Relaxed structures from a DFT study of these cases:
- RuO4 adsorbed on a full inhibitor layer of ethanethiol (bound by EtSH → C2H5S* + ½ H2; 5.0 per nm²) on bare TiN(100)
- the reaction RuO4 → RuO3* + O* at a full inhibitor layer of ethanethiol (bound by EtSH → C2H5S* + ½ H2; 5.0 per nm²) on bare TiN(100)
- RuO4 adsorbed on a full inhibitor layer of ethanethiol (bound by EtSH → C2H5S* + ½ H2; 5.0 per nm²), less one molecule per cell, on bare TiN(100)
- the reaction RuO4 → RuO3* + O* at a full inhibitor layer of ethanethiol (bound by EtSH → C2H5S* + ½ H2; 5.0 per nm²), less one molecule per cell, on bare TiN(100)

They can include metastable forms and reference structures, such as a clean host or a free molecule. Learned potentials proposed many of the starting structures, and made any amorphous part.

A slab (C16H40N80O4RuS8Ti80, net moment 0.9 μB), relaxed in r2SCAN+rVV10 with the first 80 atoms held:
229
Lattice="13.3585 0 0 0 13.3585 0 0 0 25" pbc="T T F"
N 0 0 6
N 6.679 0 6
Ti 4.676 0.668 6
Ti 11.355 0.668 6
N 2.672 1.336 6
N 9.351 1.336 6
Ti 0.668 2.004 6
Ti 7.347 2.004 6
N 5.343 2.672 6
N 12.023 2.672 6
Ti 3.34 3.34 6
Ti 10.019 3.34 6
N 1.336 4.008 6
N 8.015 4.008 6
Ti 6.011 4.676 6
Ti 12.691 4.676 6
N 4.008 5.343 6
N 10.687 5.343 6
Ti 2.004 6.011 6
Ti 8.683 6.011 6
N 0 6.679 6
N 6.679 6.679 6
Ti 4.676 7.347 6
Ti 11.355 7.347 6
N 2.672 8.015 6
N 9.351 8.015 6
Ti 0.668 8.683 6
Ti 7.347 8.683 6
N 5.343 9.351 6
N 12.023 9.351 6
Ti 3.34 10.019 6
Ti 10.019 10.019 6
N 1.336 10.687 6
N 8.015 10.687 6
Ti 6.011 11.355 6
Ti 12.691 11.355 6
N 4.008 12.023 6
N 10.687 12.023 6
Ti 2.004 12.691 6
Ti 8.683 12.691 6
Ti 0 0 8.112
Ti 6.679 0 8.112
N 4.676 0.668 8.112
N 11.355 0.668 8.112
Ti 2.672 1.336 8.112
Ti 9.351 1.336 8.112
N 0.668 2.004 8.112
N 7.347 2.004 8.112
Ti 5.343 2.672 8.112
Ti 12.023 2.672 8.112
N 3.34 3.34 8.112
N 10.019 3.34 8.112
Ti 1.336 4.008 8.112
Ti 8.015 4.008 8.112
N 6.011 4.676 8.112
N 12.691 4.676 8.112
Ti 4.008 5.343 8.112
Ti 10.687 5.343 8.112
N 2.004 6.011 8.112
N 8.683 6.011 8.112
Ti 0 6.679 8.112
Ti 6.679 6.679 8.112
N 4.676 7.347 8.112
N 11.355 7.347 8.112
Ti 2.672 8.015 8.112
Ti 9.351 8.015 8.112
N 0.668 8.683 8.112
N 7.347 8.683 8.112
Ti 5.343 9.351 8.112
Ti 12.023 9.351 8.112
N 3.34 10.019 8.112
N 10.019 10.019 8.112
Ti 1.336 10.687 8.112
Ti 8.015 10.687 8.112
N 6.011 11.355 8.112
N 12.691 11.355 8.112
Ti 4.008 12.023 8.112
Ti 10.687 12.023 8.112
N 2.004 12.691 8.112
N 8.683 12.691 8.112
N 0.002 0.009 10.241
Ti 11.319 0.614 10.242
Ti 4.684 0.665 10.238
Ti 7.338 1.965 10.248
Ti 0.691 2.051 10.225
N 12.032 2.677 10.241
Ti 3.351 3.312 10.226
Ti 10.029 3.344 10.24
Ti 6.023 4.683 10.221
Ti 12.694 4.708 10.218
Ti 1.999 5.995 10.233
Ti 8.692 5.999 10.22
N 6.676 6.671 10.246
Ti 4.661 7.368 10.228
Ti 0.674 8.68 10.228
Ti 7.3 8.659 10.209
N 5.341 9.35 10.249
Ti 3.386 10.013 10.221
Ti 10.038 10.074 10.249
N 1.341 10.686 10.239
N 7.99 10.673 10.246
Ti 5.983 11.373 10.239
Ti 12.621 11.363 10.246
N 10.677 12.023 10.178
Ti 2.048 12.693 10.197
N 2.675 1.337 10.27
N 9.354 1.328 10.27
N 5.353 2.668 10.256
N 1.344 4.015 10.254
N 8.019 3.988 10.254
N 4.01 5.342 10.26
N 10.691 5.347 10.251
N 0.003 6.695 10.254
Ti 11.355 7.347 10.258
N 2.668 8.017 10.258
N 9.344 8.022 10.253
N 12.017 9.357 10.262
N 4.012 12.026 10.273
Ti 8.717 12.68 10.28
N 6.683 13.349 10.251
Ti 12.055 2.722 12.234
Ti 9.363 7.965 12.248
Ti 1.362 10.68 12.214
N 1.966 12.66 12.19
Ti 13.309 13.34 12.212
N 4.681 0.683 12.274
N 11.442 0.769 12.271
N 7.353 1.993 12.347
N 3.347 3.321 12.314
Ti 8.033 3.994 12.254
N 6.033 4.687 12.267
N 12.704 4.701 12.285
Ti 4.013 5.332 12.255
N 2.014 6.006 12.295
N 8.702 5.994 12.285
Ti 13.342 6.702 12.27
N 7.34 8.646 12.29
N 0.641 8.719 12.317
N 3.326 10.045 12.304
N 9.978 9.996 12.278
Ti 7.94 10.599 12.322
N 6.002 11.349 12.321
N 12.806 11.369 12.275
N 8.67 12.662 12.28
Ti 2.65 1.334 12.389
Ti 9.468 1.262 12.392
N 0.668 2.027 12.362
N 10.025 3.31 12.35
N 4.645 7.334 12.354
N 11.343 7.356 12.378
Ti 11.999 9.48 12.388
Ti 5.327 2.694 12.5
Ti 1.349 4.023 12.522
Ti 10.688 5.329 12.5
Ti 6.685 6.66 12.479
Ti 2.638 8.001 12.504
Ti 6.679 0.035 12.605
Ti 5.298 9.324 12.615
Ti 3.971 12.096 12.633
Ti 9.876 11.62 13.676
O 8.441 10.871 14.255
O 5.477 9.565 14.352
O 6.55 13.136 14.353
S 2.591 0.019 14.527
H 9.129 7.339 14.567
Ru 5.527 11.5 14.59
H 7.552 3.825 14.749
S 9.726 0.511 14.798
H 12.132 0.727 14.789
S 5.24 3.118 14.797
S 1.541 4.418 14.826
S 10.714 5.002 14.846
S 6.87 6.569 14.809
S 2.114 8.09 14.787
H 7.969 8.704 14.817
S 11.582 10.109 14.797
H 0.592 10.53 14.863
H 12.786 6.22 15.001
H 7.38 2.084 15.117
C 8.256 7.705 15.145
H 11.309 2.197 15.335
C 6.989 3.077 15.333
H 3.691 6.34 15.292
H 11.393 7.286 15.254
H 13.036 11.972 15.329
C 11.33 1.107 15.432
H 0.903 2.189 15.522
C 11.816 6.312 15.504
C 13.106 10.891 15.458
H 4.36 7.948 15.608
C 3.479 7.319 15.731
C 0.72 3.195 15.909
H 13.005 3.393 15.853
H 3.101 1.824 15.99
H 4.347 0.596 16.072
C 3.27 0.751 16.057
O 4.768 11.623 16.085
C 8.626 7.711 16.617
C 7.126 3.419 16.803
H 9.478 8.374 16.782
C 11.539 0.691 16.875
C 13.323 10.505 16.907
H 6.739 4.418 17.008
C 12.017 6.176 17.001
H 8.885 6.706 16.953
H 0.087 9.425 16.996
H 11.489 12.964 16.98
H 8.182 3.394 17.085
H 1.509 0.267 17.225
H 12.518 1.026 17.224
C 3.091 7.164 17.189
H 7.786 8.073 17.212
C 2.593 0.137 17.269
C 1.225 3.357 17.333
H 12.398 5.188 17.259
H 2.207 6.532 17.289
H 12.742 6.921 17.342
H 0.873 10.983 17.28
H 2.815 12.431 17.331
H 6.586 2.697 17.417
H 2.302 3.199 17.393
H 10.775 1.127 17.519
H 11.084 6.33 17.543
H 12.483 10.812 17.533
H 2.88 8.134 17.643
H 1.021 4.363 17.703
H 3.912 6.698 17.739
H 0.734 2.644 18
H 2.956 0.617 18.181
